Relaxed structures: Cmcm CsCuO(110) on P4/nmm BaHCl(001)

4 cells of CsCuO(110) on 6 of BaHCl(001), with [001] along [120]; the film is strained by +3.4% and −4.9% in the plane and +1.6% along its normal. The learned potential PET-MAD placed the film on the substrate, for up to three pairs of terminations. DFT then relaxed up to 6 Å on each side of the interface, with the rest of the substrate held and the rest of the film rigid, and the same atoms of each slab alone.

The interface (36 Ba, 36 Cl, 40 Cs, 40 Cu, 36 H and 40 O atoms), relaxed in r2SCAN+rVV10:
228
Lattice="4.369 8.7381 0 -8.7381 8.7381 0 0 0 60.48" pbc="T T F"
Cl -2.184 4.371 6.759
Cl 2.185 4.371 6.759
Cl -6.553 8.74 6.759
Cl -2.184 8.74 6.759
Cl 2.185 8.74 6.759
Cl -2.184 13.109 6.759
Ba 0.003 2.184 7.797
Ba -4.367 6.553 7.797
Ba 0.003 6.553 7.797
Ba -4.367 10.922 7.797
Ba 0.003 10.922 7.797
Ba -4.367 15.291 7.797
H -0.001 4.366 9.291
H -2.189 6.551 9.291
H 2.18 6.551 9.291
H -4.37 8.735 9.291
H -0.001 8.735 9.291
H 4.368 8.735 9.291
H -6.558 10.921 9.291
H -2.189 10.921 9.291
H 2.18 10.921 9.291
H -4.37 13.104 9.291
H -0.001 13.104 9.291
H -2.189 15.29 9.291
Ba -2.188 4.371 10.779
Ba 2.181 4.371 10.779
Ba -6.557 8.74 10.779
Ba -2.188 8.74 10.779
Ba 2.181 8.74 10.779
Ba -2.188 13.109 10.779
Cl 0 2.184 11.771
Cl -4.369 6.554 11.771
Cl 0 6.554 11.771
Cl -4.369 10.923 11.771
Cl 0 10.923 11.771
Cl -4.369 15.292 11.771
Cl -2.184 4.369 13.973
Cl 2.185 4.369 13.973
Cl -6.554 8.738 13.973
Cl -2.185 8.738 13.973
Cl 2.184 8.738 13.973
Cl -2.185 13.107 13.973
Ba 0 2.184 14.969
Ba -4.369 6.554 14.969
Ba 0 6.554 14.969
Ba -4.369 10.923 14.969
Ba 0 10.923 14.969
Ba -4.369 15.292 14.969
H 0 0 16.466
H -2.185 2.185 16.466
H -4.369 4.369 16.466
H 0 4.369 16.466
H -6.554 6.554 16.466
H -2.185 6.554 16.466
H 2.184 6.554 16.466
H -4.369 8.738 16.466
H 0 8.738 16.466
H -6.554 10.923 16.466
H -2.184 10.923 16.466
H -4.369 13.107 16.466
Ba -2.184 4.369 17.963
Ba 2.185 4.369 17.963
Ba -6.554 8.738 17.963
Ba -2.185 8.738 17.963
Ba 2.184 8.738 17.963
Ba -2.185 13.107 17.963
Cl 0 2.184 18.959
Cl -4.369 6.554 18.959
Cl 0 6.554 18.959
Cl -4.369 10.923 18.959
Cl 0 10.923 18.959
Cl -4.369 15.292 18.959
Cl -2.184 4.369 21.161
Cl 2.185 4.369 21.161
Cl -6.554 8.738 21.161
Cl -2.185 8.738 21.161
Cl 2.184 8.738 21.161
Cl -2.185 13.107 21.161
Ba 0.001 2.191 22.163
Ba -0.003 6.548 22.183
Ba -4.364 6.562 22.162
Ba -4.368 10.915 22.156
Ba 0.004 10.925 22.163
Ba -4.368 15.285 22.162
H -2.181 2.196 23.659
H -4.361 4.38 23.659
H -0.002 4.356 23.673
H 2.197 6.54 23.652
H -6.55 6.557 23.651
H -2.198 6.559 23.675
H -8.732 8.74 23.653
H -4.369 8.746 23.672
H 0 8.747 23.655
H -6.548 10.916 23.671
H -2.183 10.919 23.66
H -4.364 13.087 23.657
Ba 2.197 8.736 25.129
Ba -2.171 13.108 25.132
Ba -2.201 4.379 25.188
Ba -6.567 8.733 25.164
Ba -2.177 8.752 25.184
Ba -6.535 13.085 25.179
Cl 0.022 6.554 26.064
Cl -0.024 2.186 26.191
Cl -4.404 6.585 26.198
Cl -4.341 10.91 26.226
Cl 0.025 10.929 26.17
Cl -4.362 15.259 26.153
Cs -1.965 2.025 29.399
Cs -5.198 8.639 29.409
Cs -3.074 13.011 29.374
Cs 0.252 6.39 29.524
O -2.38 4.805 30.299
O -0.177 9.169 30.385
O -5.631 11.399 30.373
O -3.433 15.764 30.379
Cu -3.985 4.248 30.944
Cu -2.884 6.417 30.951
Cu -8.319 8.643 30.993
Cu -1.787 8.608 31.002
Cu -7.238 10.838 31.001
Cu -0.701 10.793 30.98
Cu -6.122 13.005 31.034
Cu -5.024 15.196 31.041
O -0.106 1.521 31.638
O -3.394 8.025 31.629
O -1.218 12.419 31.601
O 2.122 5.878 31.711
Cs -0.55 4.296 32.68
Cs -5.959 6.49 32.664
Cs 1.69 8.706 32.685
Cs -3.775 10.871 32.67
Cs -2.495 7.524 34.549
Cs -7.956 9.709 34.549
Cs -0.311 11.893 34.549
Cs -5.772 14.078 34.549
O 0.293 3.739 35.477
O -5.168 5.923 35.477
O 2.478 8.108 35.477
O -2.984 10.293 35.477
Cu -1.253 3.128 36.23
Cu -0.157 5.315 36.228
Cu -5.619 7.499 36.228
Cu 0.931 7.497 36.23
Cu -4.53 9.681 36.23
Cu 2.027 9.684 36.228
Cu -3.434 11.868 36.228
Cu -2.346 14.05 36.23
O -0.615 6.887 36.982
O -6.076 9.072 36.982
O 1.57 11.257 36.982
O -3.891 13.441 36.982
Cs -3.293 5.283 37.914
Cs -1.108 9.652 37.914
Cs -6.569 11.836 37.914
Cs -4.385 16.205 37.914
Cs -1.875 2.033 39.809
Cs 0.31 6.402 39.809
Cs -5.151 8.586 39.809
Cs -2.967 12.955 39.809
O -2.363 4.801 40.736
O -0.178 9.17 40.736
O -5.64 11.355 40.736
O -3.455 15.724 40.736
Cu -3.909 4.19 41.489
Cu -2.813 6.377 41.487
Cu -8.275 8.562 41.487
Cu -1.725 8.559 41.489
Cu -7.186 10.744 41.489
Cu -0.629 10.746 41.487
Cu -6.09 12.931 41.487
Cu -5.002 15.113 41.489
O 0.006 1.396 42.241
O 2.191 5.765 42.241
O -3.27 7.95 42.241
O -1.086 12.319 42.241
Cs -0.488 4.16 43.173
Cs -5.949 6.345 43.173
Cs 1.697 8.53 43.173
Cs -3.764 10.714 43.173
Cs -2.346 7.464 45.068
Cs -7.807 9.649 45.068
Cs -0.162 11.833 45.068
Cs -5.623 14.018 45.068
O 0.442 3.679 45.995
O -5.019 5.864 45.995
O 2.627 8.048 45.995
O -2.834 10.233 45.995
Cu -1.104 3.068 46.748
Cu -0.008 5.255 46.746
Cu -5.47 7.439 46.746
Cu 1.08 7.437 46.748
Cu -4.381 9.622 46.748
Cu 2.176 9.624 46.746
Cu -3.285 11.809 46.746
Cu -2.196 13.991 46.748
O -0.465 6.828 47.501
O -5.927 9.012 47.501
O 1.719 11.197 47.501
O -3.742 13.381 47.501
Cs -3.144 5.223 48.433
Cs -0.959 9.592 48.433
Cs -6.42 11.777 48.433
Cs -4.236 16.145 48.433
Cs -1.867 1.9 50.325
Cs 0.317 6.269 50.325
Cs -5.144 8.453 50.325
Cs -2.959 12.822 50.325
O -2.24 4.732 51.361
O -0.055 9.101 51.361
O -5.516 11.286 51.361
O -3.332 15.655 51.361
Cu -3.854 4.165 51.994
Cu -2.752 6.357 52.002
Cu -8.213 8.541 52.002
Cu -1.669 8.534 51.994
Cu -7.13 10.719 51.994
Cu -0.567 10.726 52.002
Cu -6.029 12.91 52.002
Cu -4.946 15.088 51.994
O 0.004 1.42 52.634
O 2.188 5.789 52.634
O -3.273 7.973 52.634
O -1.088 12.342 52.634
Cs -0.389 4.192 53.637
Cs -5.85 6.377 53.637
Cs 1.796 8.561 53.637
Cs -3.666 10.745 53.637

The strained slab of Cmcm CsCuO(110) alone (40 Cs, 40 Cu and 40 O atoms), relaxed in r2SCAN+rVV10:
120
Lattice="4.369 8.7381 0 -8.7381 8.7381 0 0 0 38.4" pbc="T T F"
Cs -1.946 2.071 7.106
Cs 0.236 6.436 7.108
Cs -5.219 8.626 7.107
Cs -3.046 12.983 7.11
O -2.348 4.832 8.062
O -0.164 9.2 8.059
O -5.628 11.376 8.068
O -3.448 15.742 8.062
Cu -3.953 4.27 8.698
Cu -2.861 6.449 8.687
Cu -8.328 8.623 8.685
Cu -1.77 8.64 8.695
Cu -7.234 10.814 8.701
Cu -0.677 10.817 8.685
Cu -6.144 12.993 8.691
Cu -5.053 15.184 8.7
O -0.106 1.502 9.332
O 2.076 5.873 9.335
O -3.378 8.067 9.333
O -1.193 12.435 9.333
Cs -0.507 4.32 10.377
Cs -5.966 6.512 10.373
Cs 1.677 8.69 10.375
Cs -3.777 10.882 10.379
Cs -2.529 7.509 12.26
Cs -7.991 9.694 12.26
Cs -0.345 11.878 12.26
Cs -5.806 14.063 12.26
O 0.259 3.724 13.188
O -5.202 5.909 13.188
O 2.443 8.093 13.188
O -3.018 10.278 13.188
Cu -1.288 3.113 13.941
Cu -0.192 5.3 13.938
Cu -5.653 7.484 13.938
Cu 0.897 7.482 13.941
Cu -4.564 9.667 13.941
Cu 1.993 9.669 13.938
Cu -3.469 11.854 13.938
Cu -2.38 14.036 13.941
O -0.649 6.873 14.693
O -6.11 9.057 14.693
O 1.536 11.242 14.693
O -3.926 13.426 14.693
Cs -3.327 5.268 15.625
Cs -1.142 9.637 15.625
Cs -6.604 11.821 15.625
Cs -4.419 16.191 15.625
Cs -1.909 2.018 17.52
Cs 0.276 6.387 17.52
Cs -5.186 8.572 17.52
Cs -3.001 12.941 17.52
O -2.397 4.787 18.447
O -0.213 9.156 18.447
O -5.674 11.34 18.447
O -3.489 15.709 18.447
Cu -3.944 4.176 19.2
Cu -2.848 6.362 19.198
Cu -8.309 8.547 19.198
Cu -1.759 8.545 19.2
Cu -7.22 10.729 19.2
Cu -0.663 10.731 19.198
Cu -6.125 12.916 19.198
Cu -5.036 15.098 19.2
O -0.028 1.382 19.952
O 2.156 5.751 19.952
O -3.305 7.935 19.952
O -1.12 12.304 19.952
Cs -0.522 4.146 20.884
Cs -5.983 6.33 20.884
Cs 1.663 8.515 20.884
Cs -3.799 10.699 20.884
Cs -2.38 7.45 22.779
Cs -7.842 9.634 22.779
Cs -0.196 11.819 22.779
Cs -5.657 14.003 22.779
O 0.408 3.665 23.706
O -5.053 5.849 23.706
O 2.593 8.034 23.706
O -2.869 10.218 23.706
Cu -1.138 3.053 24.459
Cu -0.043 5.24 24.457
Cu -5.504 7.425 24.457
Cu 1.046 7.422 24.459
Cu -4.415 9.607 24.459
Cu 2.142 9.609 24.457
Cu -3.319 11.794 24.457
Cu -2.231 13.976 24.459
O -0.5 6.813 25.212
O -5.961 8.998 25.212
O 1.685 11.182 25.212
O -3.776 13.367 25.212
Cs -3.178 5.208 26.144
Cs -0.993 9.577 26.144
Cs -6.455 11.762 26.144
Cs -4.27 16.131 26.144
Cs 0.283 6.254 28.036
Cs -5.178 8.438 28.036
Cs 2.468 10.623 28.036
Cs -2.994 12.808 28.036
O -2.274 4.718 29.072
O -0.089 9.086 29.072
O -5.551 11.271 29.072
O -3.366 15.64 29.072
Cu -3.888 4.151 29.705
Cu -2.786 6.342 29.713
Cu -8.248 8.527 29.713
Cu -1.703 8.52 29.705
Cu -7.165 10.704 29.705
Cu -0.602 10.711 29.713
Cu -6.063 12.896 29.713
Cu -4.98 15.073 29.705
O -0.03 1.405 30.345
O 2.154 5.774 30.345
O -3.307 7.959 30.345
O -1.123 12.328 30.345
Cs -0.423 4.177 31.348
Cs -5.885 6.362 31.348
Cs 1.761 8.546 31.348
Cs -3.7 10.731 31.348
